Relaxed structures from a DFT study of an ordered monolayer of the thiol C10H5F17S (R-SH → RS* + H*, R = 1H,1H,2H,2H-perfluorodecyl, H* on a surface anion) on bare monoclinic WO3(001)

They can include metastable forms, forms that only their symmetry keeps from distorting, and reference structures, such as a clean host or a free molecule. Many lattices were held, and may come from another functional. Learned potentials proposed many of the starting structures, and made any amorphous part.

A slab (20 C, 34 F, 10 H, 48 O, 2 S and 16 W atoms), relaxed in rev-vdW-DF2 with the first 32 atoms held:
130
Lattice="5.1873 5.2081 0 -5.2289 5.2081 0 0 0 48" pbc="T T F"
O -1.098 1.441 1.007
O -0.805 6.32 1
O -2.29 4.812 2.746
O 2.88 4.854 2.699
W -1.08 6.256 2.661
W 4.048 6.331 2.661
O -4.856 5.127 2.781
O -2.564 7.489 2.782
O 0.109 2.528 3.24
O 0.368 5.108 3.168
O 2.628 7.508 3.171
O 0.051 7.768 3.194
W 1.564 3.659 3.407
W -3.744 3.763 3.408
O 4.067 5.947 4.964
O -1.424 6.228 4.976
O 1.916 3.687 5.095
O -3.694 4.072 5.104
W -1.072 1.102 6.664
O 0.459 2.131 6.727
O -2.209 2.538 6.728
O 0.05 4.708 6.725
W -1.014 6.202 6.665
O 0.395 7.387 6.666
O 2.626 5.152 7.223
O -2.19 7.699 7.233
O -0.018 9.959 7.222
W 1.601 3.622 7.293
W -3.709 3.694 7.293
O -2.533 5.107 7.284
O -0.984 1.367 8.868
O -0.675 6.237 8.857
O 1.2 3.576 9.013
O 1.502 8.458 9.002
O 3.123 4.642 10.548
O -2.037 4.602 10.632
W 4.217 6.148 10.587
W -1.029 6.178 10.592
O -2.558 7.251 10.65
O -4.634 5.121 10.663
O 0.55 5.149 11.112
O 2.67 7.221 11.102
O 0.021 7.738 11.134
O 0.083 2.481 11.212
W 1.581 3.587 11.171
W 1.597 8.75 11.171
O 4.188 5.77 12.76
O -1.333 6.08 12.779
O 1.999 3.59 12.89
O -3.492 3.873 12.906
W -0.928 6.101 14.501
W 4.308 6.067 14.498
O 0.603 7.163 14.509
O 0.662 1.918 14.575
O 0.127 4.543 14.625
O -1.945 2.423 14.661
O -1.969 7.633 15.024
O 0.096 9.741 14.986
W -3.489 3.485 15.11
W 1.699 3.502 15.104
O 2.743 5.083 15.095
O -2.423 5.042 15.169
O 1.368 3.409 16.811
O 1.625 8.333 16.808
H 0.788 5.646 17.25
H 0.712 0.815 17.277
S -0.584 1.209 17.293
H 4.011 4.066 17.338
S -0.407 6.283 17.281
H -1.415 4.079 17.444
C 3.913 4.904 18.041
C -1.329 4.946 18.107
H 2.843 5.129 18.167
H -2.335 5.365 18.27
H 0.231 3.955 19.242
H 0.277 9.228 19.232
C -0.655 4.584 19.429
C 4.581 4.601 19.384
F -2.008 7.857 19.726
F -2.088 2.685 19.793
H 4.846 5.532 19.909
H -0.325 5.491 19.959
C 3.66 3.827 20.311
C -1.592 3.843 20.366
F 2.526 4.571 20.577
F -2.689 4.632 20.657
F 0.109 2.545 21.359
F 0.135 7.779 21.351
C -0.867 3.454 21.696
C -0.86 8.676 21.659
F -0.281 9.823 22.13
F -0.26 4.583 22.175
F -2.318 6.92 22.326
F 2.886 6.889 22.37
C -1.746 2.839 22.839
C -1.749 8.069 22.799
F -2.743 3.722 23.137
F 2.493 3.755 23.097
F 0.017 6.836 23.832
F 0.052 1.65 23.867
C -0.962 7.742 24.126
C -0.952 2.527 24.163
F -0.404 3.692 24.616
F -0.383 8.893 24.573
F -2.426 5.998 24.853
F 2.817 5.952 24.881
C -1.825 1.915 25.321
C -1.848 7.156 25.288
F 2.4 2.85 25.584
F 2.357 7.999 25.614
F -0.058 5.952 26.323
F -0.033 0.724 26.358
C -1.022 1.622 26.642
C -1.048 6.848 26.609
F -0.455 2.784 27.081
F -0.482 8.006 27.058
F -2.462 5.072 27.368
F 2.733 5.074 27.416
C 3.302 6.247 27.814
C -1.913 6.254 27.773
F -2.916 7.127 28.084
F 2.316 7.137 28.134
F -0.107 5.111 28.893
F -0.134 10.279 28.921
C -1.128 5.971 29.099
C 4.096 5.954 29.134
F -0.573 1.881 29.649
F -0.64 7.115 29.625
F -1.987 5.417 29.984
F 3.234 5.424 30.031

A slab (20 C, 34 F, 10 H, 48 O, 2 S and 16 W atoms), relaxed in rev-vdW-DF2 with the first 32 atoms held:
130
Lattice="5.1873 5.2081 0 -5.2289 5.2081 0 0 0 48" pbc="T T F"
O -1.098 1.441 1.007
O -0.805 6.32 1
O -2.29 4.812 2.746
O 2.88 4.854 2.699
W -1.08 6.256 2.661
W 4.048 6.331 2.661
O -4.856 5.127 2.781
O -2.564 7.489 2.782
O 0.109 2.528 3.24
O 0.368 5.108 3.168
O 2.628 7.508 3.171
O 0.051 7.768 3.194
W 1.564 3.659 3.407
W -3.744 3.763 3.408
O 4.067 5.947 4.964
O -1.424 6.228 4.976
O 1.916 3.687 5.095
O -3.694 4.072 5.104
W -1.072 1.102 6.664
O 0.459 2.131 6.727
O -2.209 2.538 6.728
O 0.05 4.708 6.725
W -1.014 6.202 6.665
O 0.395 7.387 6.666
O 2.626 5.152 7.223
O -2.19 7.699 7.233
O -0.018 9.959 7.222
W 1.601 3.622 7.293
W -3.709 3.694 7.293
O -2.533 5.107 7.284
O -0.984 1.367 8.868
O -0.675 6.237 8.857
O 1.199 3.575 9.013
O 1.501 8.458 9.002
O 3.123 4.641 10.546
O -2.036 4.602 10.632
W 4.214 6.148 10.587
W -1.025 6.177 10.593
O -4.634 5.122 10.665
O -2.558 7.25 10.651
O 0.552 5.148 11.11
O 2.67 7.22 11.101
O 0.021 7.738 11.135
O 0.083 2.481 11.214
W 1.581 3.583 11.169
W 1.596 8.753 11.171
O 4.187 5.769 12.758
O -1.331 6.077 12.778
O 2.001 3.591 12.888
O -3.488 3.874 12.905
W -0.925 6.101 14.499
W 4.313 6.062 14.497
O 0.606 7.162 14.506
O 0.665 1.917 14.572
O 0.13 4.543 14.626
O -1.942 2.422 14.661
O -1.966 7.633 15.02
O 0.101 9.738 14.981
W -3.481 3.483 15.109
W 1.701 3.501 15.104
O 2.746 5.082 15.098
O -2.42 5.042 15.17
O 1.374 3.403 16.811
O 1.627 8.332 16.808
H 0.807 5.683 17.247
H 0.721 0.837 17.267
S -0.583 1.208 17.28
S -0.406 6.285 17.274
H -1.175 9.265 17.325
H -1.35 4.053 17.434
C 3.939 4.893 18.027
C -1.296 4.925 18.095
H 2.866 5.099 18.151
H -2.315 5.314 18.247
H 0.268 3.961 19.248
H 0.309 9.232 19.222
C -0.621 4.588 19.423
C -0.616 9.813 19.371
F -1.962 7.859 19.749
F -2.038 2.687 19.824
H -0.309 0.335 19.884
H -0.295 5.506 19.937
C 3.697 3.842 20.311
C -1.554 3.861 20.374
F -2.658 4.648 20.645
F 2.559 4.586 20.564
F 0.159 2.606 21.41
F 0.185 7.833 21.383
C -0.831 3.512 21.715
C -0.821 8.727 21.666
F -0.256 9.891 22.111
F -0.242 4.663 22.165
F -2.254 6.964 22.359
F 2.934 6.951 22.411
C -1.706 8.13 22.814
C -1.709 2.911 22.865
F -2.713 3.792 23.148
F 2.52 3.806 23.093
F 0.047 6.92 23.908
F 0.046 1.697 23.95
C -0.921 2.631 24.198
C -0.924 7.849 24.152
F -0.335 9.015 24.543
F -0.325 3.794 24.586
F -2.477 6.206 24.923
F 2.698 6.213 24.978
C -1.817 7.327 25.337
C -1.811 2.117 25.388
F -2.709 3.094 25.71
F 2.498 3.085 25.651
F -0.268 0.621 26.424
F -0.258 5.857 26.387
C -1.008 6.969 26.639
C -0.996 1.747 26.681
F -0.172 8.004 26.946
F -0.139 2.767 26.98
F -2.84 5.748 27.577
F 2.345 5.767 27.633
C -1.898 6.686 27.896
C 3.305 6.688 27.945
F -2.486 2.642 28.324
F -2.525 7.837 28.272
F -0.571 4.945 28.909
F 4.615 4.929 28.949
C -1.116 6.157 29.146
C 4.084 6.146 29.19
F -0.114 1.787 29.545
F -0.137 7.017 29.502
F -1.989 6.043 30.173
F 3.211 6.039 30.218

A slab (20 C, 34 F, 10 H, 48 O, 2 S and 16 W atoms), relaxed in rev-vdW-DF2 with the first 32 atoms held:
130
Lattice="5.1873 5.2081 0 -5.2289 5.2081 0 0 0 48" pbc="T T F"
O -1.098 1.441 1.007
O -0.805 6.32 1
O -2.29 4.812 2.746
O 2.88 4.854 2.699
W -1.08 6.256 2.661
W 4.048 6.331 2.661
O -4.856 5.127 2.781
O -2.564 7.489 2.782
O 0.109 2.528 3.24
O 0.368 5.108 3.168
O 2.628 7.508 3.171
O 0.051 7.768 3.194
W 1.564 3.659 3.407
W -3.744 3.763 3.408
O 4.067 5.947 4.964
O -1.424 6.228 4.976
O 1.916 3.687 5.095
O -3.694 4.072 5.104
W -1.072 1.102 6.664
O 0.459 2.131 6.727
O -2.209 2.538 6.728
O 0.05 4.708 6.725
W -1.014 6.202 6.665
O 0.395 7.387 6.666
O 2.626 5.152 7.223
O -2.19 7.699 7.233
O -0.018 9.959 7.222
W 1.601 3.622 7.293
W -3.709 3.694 7.293
O -2.533 5.107 7.284
O -0.984 1.367 8.868
O -0.675 6.237 8.857
O 1.191 3.579 9.011
O 1.501 8.459 9.002
O 3.114 4.642 10.534
O -2.039 4.605 10.635
W 4.21 6.144 10.586
W -1.032 6.185 10.592
O -2.562 7.253 10.627
O -4.638 5.119 10.667
O 0.543 5.145 11.128
O 2.668 7.221 11.099
O 0.021 7.738 11.135
O 0.082 2.475 11.217
W 1.574 3.584 11.167
W 1.597 8.754 11.173
O 4.164 5.757 12.75
O -1.361 6.113 12.777
O 2.025 3.565 12.878
O -3.489 3.875 12.908
O 0.653 1.906 14.525
O 0.135 4.538 14.544
W -0.913 6.088 14.487
W 4.294 6.052 14.487
O 0.597 7.175 14.494
O -1.952 2.406 14.675
O 0.099 9.738 14.986
W -3.487 3.488 15.114
W 1.696 3.468 15.084
O 2.745 5.05 15.081
O -1.973 7.603 15.082
O -2.399 5.019 15.17
O 1.27 3.41 16.769
O 1.62 8.335 16.814
S -0.45 1.089 17.242
S -0.16 6.06 17.224
H 3.892 4.081 17.395
H -1.549 4.151 17.504
H -1.268 2.094 17.633
H -0.639 7.255 17.633
C -1.36 5.028 18.132
C 3.8 4.956 18.054
H 2.739 5.239 18.095
H -2.306 5.581 18.227
H 0.145 4.024 19.325
H 0.165 9.429 19.343
C 4.407 4.703 19.436
C -0.751 4.647 19.48
F -2.003 7.842 19.705
F -2.148 2.717 19.78
H -0.436 5.55 20.025
H 4.557 5.655 19.967
C 3.522 3.846 20.316
C -1.71 3.893 20.378
F 2.314 4.477 20.536
F -2.84 4.647 20.622
F -0.043 2.607 21.444
F 0.009 7.882 21.438
C -1.031 3.519 21.736
C -1.027 8.75 21.693
F -0.443 4.658 22.215
F -0.504 9.926 22.155
F -2.474 6.978 22.332
F 2.706 6.961 22.383
C -1.93 8.134 22.816
C -1.939 2.914 22.86
F -2.944 3.798 23.132
F 2.296 3.809 23.095
F -0.207 6.889 23.918
F -0.195 1.702 23.965
C -1.177 2.621 24.206
C -1.168 7.83 24.16
F -0.603 3.786 24.62
F -0.566 8.983 24.566
F -2.739 6.193 24.899
F 2.459 6.167 24.941
C -2.08 7.308 25.33
C -2.079 2.079 25.374
F 2.236 3.068 25.637
F -3.001 3.035 25.691
F -0.532 0.595 26.421
F -0.526 5.838 26.389
C -1.291 6.939 26.641
C -1.276 1.71 26.677
F -0.435 2.738 26.992
F -0.471 7.978 26.976
F -3.108 5.667 27.537
F 2.065 5.706 27.6
C -2.199 6.629 27.878
C 3.016 6.632 27.929
F 2.365 2.555 28.243
F 2.4 7.786 28.315
F -0.845 4.926 28.92
F 4.322 4.868 28.929
C -1.434 6.119 29.146
C 3.79 6.083 29.176
F -0.407 1.722 29.537
F -0.492 7.007 29.532
F -2.332 5.974 30.147
F 2.916 5.97 30.201

A slab (10 C, 17 F, 5 H, 48 O, 1 S and 16 W atoms), relaxed in rev-vdW-DF2 with the first 32 atoms held:
97
Lattice="5.1873 5.2081 0 -5.2289 5.2081 0 0 0 48" pbc="T T F"
O -1.098 1.441 1.007
O -0.805 6.32 1
O -2.29 4.812 2.746
O 2.88 4.854 2.699
W -1.08 6.256 2.661
W 4.048 6.331 2.661
O -4.856 5.127 2.781
O -2.564 7.489 2.782
O 0.109 2.528 3.24
O 0.368 5.108 3.168
O 2.628 7.508 3.171
O 0.051 7.768 3.194
W 1.564 3.659 3.407
W -3.744 3.763 3.408
O 4.067 5.947 4.964
O -1.424 6.228 4.976
O 1.916 3.687 5.095
O -3.694 4.072 5.104
W -1.072 1.102 6.664
O 0.459 2.131 6.727
O -2.209 2.538 6.728
O 0.05 4.708 6.725
W -1.014 6.202 6.665
O 0.395 7.387 6.666
O 2.626 5.152 7.223
O -2.19 7.699 7.233
O -0.018 9.959 7.222
W 1.601 3.622 7.293
W -3.709 3.694 7.293
O -2.533 5.107 7.284
O -0.984 1.367 8.868
O -0.675 6.237 8.857
O 1.19 3.578 9.011
O 1.523 8.464 9.003
O 3.11 4.646 10.542
W 4.218 6.136 10.578
W -1.015 6.204 10.597
O -2.56 7.26 10.632
O -2.031 4.619 10.676
O -4.633 5.119 10.651
O 0.543 5.144 11.13
O 2.685 7.224 11.132
O 0.032 7.748 11.105
O 0.079 2.467 11.223
W 1.57 3.579 11.177
W 1.619 8.759 11.185
O 4.202 5.687 12.752
O -1.321 6.193 12.789
O 2.002 3.563 12.891
O -3.538 3.872 12.92
O 0.102 2.418 14.527
W 4.224 6.082 14.456
W -1.002 6.231 14.531
O 0.53 5.102 14.581
O 2.722 7.217 14.707
O 0.085 7.735 14.702
O -2.012 4.659 15.026
W 1.565 3.573 15.125
O -4.707 5.114 15.128
O -2.516 7.243 15.098
W -3.518 3.567 15.19
O 3.126 4.69 15.185
O 1.139 3.559 16.797
O 1.679 8.543 16.9
H 3.804 3.842 17.263
S -0.468 6.076 17.293
H -1.102 4.9 17.508
H -2.65 7.016 17.851
F 3.349 6.108 18.006
C -1.15 8.567 18.211
C -1.632 7.116 18.25
H -0.053 8.62 18.306
C 3.769 5.687 19.245
F -0.066 0.697 19.322
H -1.6 6.723 19.274
F -1.152 3.295 19.362
C 3.515 4.154 19.368
F 2.153 3.978 19.515
F 1.745 6.758 19.924
C 3.036 6.558 20.328
F -3.303 4.278 20.44
F -1.121 8.933 20.543
C -1.483 2.746 20.572
F -0.691 5.387 21.156
F -0.345 2.564 21.3
C -2.418 3.749 21.338
F -2.906 6.812 21.299
F 3.024 5.888 21.516
C -1.644 4.926 22.026
F 2.078 8.281 22.297
C -2.567 6.127 22.427
F -3.707 5.649 23.008
F -0.665 7.469 23.021
F -1.027 4.457 23.147
C -1.913 7.141 23.424
F 2.56 3.052 23.466
F -1.849 6.616 24.666

A slab (10 C, 17 F, 5 H, 48 O, 1 S and 16 W atoms), relaxed in rev-vdW-DF2 with the first 32 atoms held:
97
Lattice="5.1873 5.2081 0 -5.2289 5.2081 0 0 0 48" pbc="T T F"
O -1.098 1.441 1.007
O -0.805 6.32 1
O -2.29 4.812 2.746
O 2.88 4.854 2.699
W -1.08 6.256 2.661
W 4.048 6.331 2.661
O -4.856 5.127 2.781
O -2.564 7.489 2.782
O 0.109 2.528 3.24
O 0.368 5.108 3.168
O 2.628 7.508 3.171
O 0.051 7.768 3.194
W 1.564 3.659 3.407
W -3.744 3.763 3.408
O 4.067 5.947 4.964
O -1.424 6.228 4.976
O 1.916 3.687 5.095
O -3.694 4.072 5.104
W -1.072 1.102 6.664
O 0.459 2.131 6.727
O -2.209 2.538 6.728
O 0.05 4.708 6.725
W -1.014 6.202 6.665
O 0.395 7.387 6.666
O 2.626 5.152 7.223
O -2.19 7.699 7.233
O -0.018 9.959 7.222
W 1.601 3.622 7.293
W -3.709 3.694 7.293
O -2.533 5.107 7.284
O -0.984 1.367 8.868
O -0.675 6.237 8.857
O 1.208 3.581 9.014
O 1.516 8.438 8.998
O -2.028 4.599 10.625
O 3.125 4.648 10.573
O -4.617 5.105 10.609
W 4.252 6.135 10.576
W -1.025 6.179 10.595
O -2.548 7.26 10.661
O 0.545 5.144 11.126
O 2.7 7.215 11.143
O 0.038 7.729 11.136
O 0.095 2.468 11.208
W 1.587 3.591 11.194
W 1.62 8.73 11.168
O 4.306 5.694 12.743
O -1.361 6.09 12.791
O 1.967 3.582 12.918
O -3.505 3.906 12.892
W 4.267 6.077 14.449
W -1.062 6.217 14.534
O 2.727 7.197 14.564
O 0.06 7.711 14.553
O 0.098 2.425 14.664
O 0.506 5.105 14.66
O -2.029 4.638 15.11
O -4.686 5.077 15.103
O -2.548 7.251 15.072
W 1.656 8.705 15.103
W 1.57 3.625 15.188
O 3.143 4.709 15.177
O 1.592 8.32 16.784
O 1.241 3.65 16.885
H -3.693 5.732 17.248
S -0.657 6.527 17.289
H 0.467 5.789 17.462
H -1.724 4.392 17.79
F 4.466 5.242 17.992
C -1.766 5.404 18.214
C -3.189 5.967 18.196
H -3.192 7.064 18.31
C -0.301 0.45 19.234
H -1.369 5.384 19.238
F -0.53 1.798 19.319
C -3.995 5.413 19.356
F 2.078 5.939 19.373
F -3.819 4.053 19.51
F -1.422 8.834 19.879
C 4.019 4.908 20.311
F 1.082 3.774 20.403
F -3.569 6.012 20.529
C 2.628 5.578 20.574
F -0.017 6.365 21.172
F -1.454 4.167 21.291
C 1.619 4.634 21.319
F 2.818 6.699 21.326
F 4.695 4.865 21.493
C 0.447 5.399 22.026
F 2.292 3.916 22.262
C -0.752 4.471 22.419
F -0.274 3.313 22.962
F -2.084 6.36 23.071
F 0.925 5.999 23.153
C -1.75 5.104 23.445
F -2.868 4.347 23.488
F -1.206 5.142 24.68

A slab (10 C, 17 F, 5 H, 48 O, 1 S and 16 W atoms), relaxed in rev-vdW-DF2 with the first 32 atoms held:
97
Lattice="5.1873 5.2081 0 -5.2289 5.2081 0 0 0 48" pbc="T T F"
O -1.098 1.441 1.007
O -0.805 6.32 1
O -2.29 4.812 2.746
O 2.88 4.854 2.699
W -1.08 6.256 2.661
W 4.048 6.331 2.661
O -4.856 5.127 2.781
O -2.564 7.489 2.782
O 0.109 2.528 3.24
O 0.368 5.108 3.168
O 2.628 7.508 3.171
O 0.051 7.768 3.194
W 1.564 3.659 3.407
W -3.744 3.763 3.408
O 4.067 5.947 4.964
O -1.424 6.228 4.976
O 1.916 3.687 5.095
O -3.694 4.072 5.104
W -1.072 1.102 6.664
O 0.459 2.131 6.727
O -2.209 2.538 6.728
O 0.05 4.708 6.725
W -1.014 6.202 6.665
O 0.395 7.387 6.666
O 2.626 5.152 7.223
O -2.19 7.699 7.233
O -0.018 9.959 7.222
W 1.601 3.622 7.293
W -3.709 3.694 7.293
O -2.533 5.107 7.284
O -0.984 1.367 8.868
O -0.675 6.237 8.857
O 1.197 3.577 9.013
O 1.525 8.46 9.002
O 3.117 4.647 10.552
O -4.626 5.118 10.642
W 4.23 6.135 10.577
W -1.013 6.205 10.597
O -2.556 7.259 10.645
O -2.028 4.618 10.675
O 0.548 5.147 11.123
O 2.691 7.222 11.14
O 0.036 7.748 11.105
O 0.083 2.469 11.219
W -3.56 3.546 11.185
W 1.574 3.584 11.18
O 4.232 5.687 12.755
O -1.302 6.173 12.791
O 1.99 3.571 12.897
O -3.537 3.874 12.919
W 4.234 6.074 14.46
W -1.01 6.225 14.536
O 0.1 2.418 14.566
O 0.532 5.103 14.637
O 2.721 7.203 14.681
O 0.083 7.727 14.687
O -2.016 4.647 15.026
W 1.568 3.572 15.147
O -4.698 5.105 15.133
O -2.52 7.232 15.082
W -3.519 3.549 15.178
O 3.138 4.682 15.185
O 1.205 3.543 16.831
O 1.665 8.481 16.885
H 3.772 3.817 17.296
S -0.638 5.954 17.31
H 0.592 6.494 17.499
F 3.328 6.111 18.022
H -2.633 6.99 18.07
C -1.142 8.58 18.249
H -0.047 8.671 18.316
C -1.577 7.12 18.355
F -0.089 0.74 19.347
C 3.752 5.708 19.269
F -1.162 3.314 19.404
C 3.519 4.174 19.402
H -1.452 6.751 19.38
F 2.158 3.987 19.552
F 1.715 6.785 19.902
C 3 6.579 20.34
F -3.32 4.315 20.429
C -1.521 2.764 20.6
F -1.11 8.972 20.581
C -2.47 3.766 21.348
F -0.719 5.388 21.253
F -2.923 6.835 21.331
F -0.402 2.569 21.357
F 2.951 5.906 21.523
C -1.71 4.926 22.079
F 1.985 8.294 22.277
C -2.637 6.13 22.462
F -3.803 5.655 22.99
F -0.755 7.462 23.132
F -1.139 4.434 23.215
F 2.457 3.032 23.543
C -2.012 7.123 23.497
F -1.98 6.572 24.729
